Relaxed structures from a DFT study of these cases:
- MoCl5 adsorbed on a full inhibitor layer of pyridine (bound by pyridine → C5H4N* + ½ H2; 4.6 per nm²) on bare Mo(110)
- the reaction MoCl5 → MoCl4* + Cl* at a full inhibitor layer of pyridine (bound by pyridine → C5H4N* + ½ H2; 4.6 per nm²) on bare Mo(110)
- MoCl5 adsorbed on a full inhibitor layer of pyridine (bound by pyridine → C5H4N* + ½ H2; 4.6 per nm²), less one molecule per cell, on bare Mo(110)
- the reaction MoCl5 → MoCl4* + Cl* at a full inhibitor layer of pyridine (bound by pyridine → C5H4N* + ½ H2; 4.6 per nm²), less one molecule per cell, on bare Mo(110)

They can include metastable forms and reference structures, such as a clean host or a free molecule. Learned potentials proposed many of the starting structures, and made any amorphous part.

A slab (C30Cl5H24Mo89N6, net moment 2.1 μB), relaxed in r2SCAN+rVV10 with the first 44 atoms held:
154
Lattice="12.9631 0 0 -6.1003 11.8623 0 0 0 27.5" pbc="T T F"
Mo 6.482 0 6
Mo 9.15 0.539 6
Mo 11.819 1.078 6
Mo 1.525 1.618 6
Mo 4.194 2.157 6
Mo 6.863 2.696 6
Mo 9.532 3.235 6
Mo -0.762 3.774 6
Mo 1.906 4.314 6
Mo 4.575 4.853 6
Mo 7.244 5.392 6
Mo -3.05 5.931 6
Mo -0.381 6.47 6
Mo 2.288 7.01 6
Mo 4.957 7.549 6
Mo 7.625 8.088 6
Mo -2.669 8.627 6
Mo 0 9.166 6
Mo 2.669 9.706 6
Mo 5.338 10.245 6
Mo -4.957 10.784 6
Mo -2.288 11.323 6
Mo 0 0 8.223
Mo 2.669 0.539 8.223
Mo 5.338 1.078 8.223
Mo 8.007 1.618 8.223
Mo 10.676 2.157 8.223
Mo 0.381 2.696 8.223
Mo 3.05 3.235 8.223
Mo 5.719 3.774 8.223
Mo 8.388 4.314 8.223
Mo -1.906 4.853 8.223
Mo 0.763 5.392 8.223
Mo 3.431 5.931 8.223
Mo 6.1 6.47 8.223
Mo 8.769 7.01 8.223
Mo -1.525 7.549 8.223
Mo 1.144 8.088 8.223
Mo 3.813 8.627 8.223
Mo 6.482 9.166 8.223
Mo -3.813 9.706 8.223
Mo -1.144 10.245 8.223
Mo 1.525 10.784 8.223
Mo 4.194 11.323 8.223
Mo 11.804 1.097 10.408
Mo 1.557 1.592 10.419
Mo 4.185 2.169 10.435
Mo 6.894 2.697 10.45
Mo -0.716 3.776 10.414
Mo 1.91 4.309 10.447
Mo 4.572 4.858 10.444
Mo 4.964 7.527 10.439
Mo 2.671 9.67 10.425
Mo 5.332 10.246 10.445
Mo -4.961 10.796 10.431
Mo 0.352 11.849 10.449
Mo 9.14 0.519 10.459
Mo 9.554 3.257 10.475
Mo 7.247 5.397 10.463
Mo 9.907 5.94 10.469
Mo -0.391 6.476 10.542
Mo 2.246 7.004 10.486
Mo 7.595 8.101 10.451
Mo -2.657 8.63 10.501
Mo -2.28 11.309 10.501
Mo -0.005 9.158 10.553
Mo 0.411 2.727 12.514
Mo 2.604 0.58 12.602
Mo 5.328 1.07 12.591
Mo 8.024 1.652 12.593
Mo 10.706 2.141 12.57
Mo 3.107 3.229 12.602
Mo 5.743 3.745 12.608
Mo 3.419 5.871 12.591
Mo 6.052 6.478 12.637
Mo 8.701 7.01 12.616
Mo 3.828 8.65 12.551
Mo 6.508 9.158 12.604
Mo -3.817 9.694 12.635
Mo 4.214 11.345 12.586
Mo 6.819 11.851 12.551
Mo 8.353 4.26 12.688
Mo -1.952 4.768 12.685
Mo 1.209 8.131 12.747
Mo 1.574 10.806 12.676
Mo 0.726 5.378 12.75
Mo -1.633 7.501 12.785
Mo -1.153 10.337 12.802
C 6.994 0.309 14.213
C -1.08 3.208 14.213
C 3.123 10.214 14.227
C 7.492 10.409 14.219
N 0.096 3.976 14.336
C 4.304 4.276 14.256
N 9.768 5.191 14.308
N 4.849 5.594 14.31
N -4.722 11.614 14.276
C -3.107 6.616 14.442
N 2.514 8.955 14.405
N -0.429 11.757 14.447
Cl 0.065 6.972 14.639
Cl -2.455 9.61 14.8
H 8.699 1.303 15.074
H 9.179 3.371 15.121
C 8.919 4.414 15.052
C 7.649 1.073 15.222
C 8.745 7.18 15.221
H 8.506 8.23 15.186
H 4.28 11.762 15.196
H 10.56 1.896 15.318
C 3.786 10.805 15.339
H 2.08 1.325 15.429
C 11.471 2.481 15.373
H 6.352 9.028 15.424
C 1.574 0.369 15.486
H 3.698 2.614 15.47
C 4.011 3.65 15.499
C 0.781 3.996 15.529
H 1.644 4.647 15.546
C 4.923 6.234 15.519
H 5.275 7.255 15.467
C 6.974 9.918 15.454
C 5.077 0.244 15.631
C 2.612 8.356 15.638
H 2.152 7.386 15.73
H -2.024 11.734 15.788
C 7.994 4.989 15.947
C 7.912 6.347 16.022
Mo -2.129 7.566 16.211
C 7.027 1.41 16.399
C -0.778 2.494 16.538
C 5.71 0.972 16.604
C 0.386 3.284 16.619
H 7.382 4.34 16.56
C 3.831 10.198 16.565
C 4.145 4.301 16.7
C 4.585 5.639 16.703
H 7.246 6.832 16.723
C 3.221 8.941 16.711
C 7.262 10.506 16.653
C -4.938 11.693 16.668
H 7.556 1.963 17.167
Cl -0.302 8.731 17.201
Cl -1.834 5.544 17.32
H 11.844 1.927 17.395
H 4.331 10.674 17.398
H 5.186 1.171 17.53
H 0.949 3.369 17.54
H 1.394 0.337 17.596
H 3.923 3.793 17.631
H 4.684 6.199 17.624
H 6.909 10.071 17.578
H 3.203 8.425 17.662
Cl -3.482 8.495 17.907
